Relaxed point defects in CuNi6Ir (Fm-3m)

Each is one defect in a periodic cell, named by the atoms that it adds and removes. Nearby atoms may have rearranged, and its site needn't be the most stable one. Unless it was free, the lattice is the bulk crystal's, which may come from another functional.

One interstitial H atom (Cu8HIr8Ni48, net moment 38.7 μB), relaxed in r2SCAN with the lattice free:
65
Lattice="7.114 0 -7.114 -7.114 -7.114 0 0 7.114 -7.114" pbc="T T T"
Ni 1.773 1.77 -14.188
Cu 3.555 3.552 -14.222
Cu 7.105 7.102 -14.222
Ni -0.009 1.772 -12.445
Ni 1.771 3.552 -12.445
Ni 3.553 5.327 -12.447
Ni 5.33 7.104 -12.447
Ir -0.006 -0.009 -10.669
Ni -1.782 1.772 -10.672
Ni 1.773 1.77 -10.669
Cu -0.005 3.548 -10.668
Ir 3.552 3.549 -10.669
Cu 7.105 3.552 -10.672
Ni 1.771 5.325 -10.672
Ni 5.33 5.327 -10.67
Cu 3.555 7.102 -10.672
Ni 1.773 -3.528 -8.89
Ni -0.009 -1.785 -8.888
Ni -1.782 -0.012 -8.888
Ni 1.773 -0.009 -8.89
Ni -3.525 1.77 -8.89
Ni -0.006 1.77 -8.89
Ni 3.552 1.77 -8.89
Ni 7.071 1.77 -8.89
Ni 1.773 3.549 -8.89
Ni -1.782 3.552 -8.892
Ni 5.328 3.552 -8.888
Ni -0.009 5.325 -8.892
Ni 3.555 5.325 -8.888
Ni 1.773 7.068 -8.89
Ir -0.012 -3.559 -7.105
Ni -1.784 -1.787 -7.113
Ni 1.771 -1.785 -7.108
Ir -3.556 -0.015 -7.105
Cu -0.005 -0.008 -7.112
Ir 3.552 -0.009 -7.111
Ni -1.782 1.768 -7.108
Ni 1.773 1.77 -7.111
Ni 5.328 1.772 -7.108
Ir -0.006 3.549 -7.111
Cu 3.551 3.548 -7.112
Ni -1.784 5.327 -7.11
Ni 1.775 5.325 -7.108
Ni -1.784 -3.566 -5.333
Ni -3.563 -1.787 -5.333
Ni -0.004 -1.787 -5.333
Ni -5.339 -0.012 -5.331
Ni -1.784 -0.007 -5.333
Ni 1.771 -0.012 -5.335
Ni -3.559 1.768 -5.331
Ni -0.009 1.768 -5.335
Ni 3.555 1.772 -5.335
Ni -1.784 3.55 -5.333
Ni 1.775 3.552 -5.335
Ni -0.007 5.327 -5.333
Ir -3.556 -3.559 -3.561
Ni -5.339 -1.785 -3.558
Ni -1.784 -1.787 -3.554
Cu -3.563 -0.008 -3.554
Ir -0.012 -0.015 -3.561
Ni -1.786 1.768 -3.558
Ni 1.773 1.77 -3.592
H -5.341 -5.344 -1.776
Ni -3.559 -1.785 -1.778
Ni -1.786 -0.012 -1.778
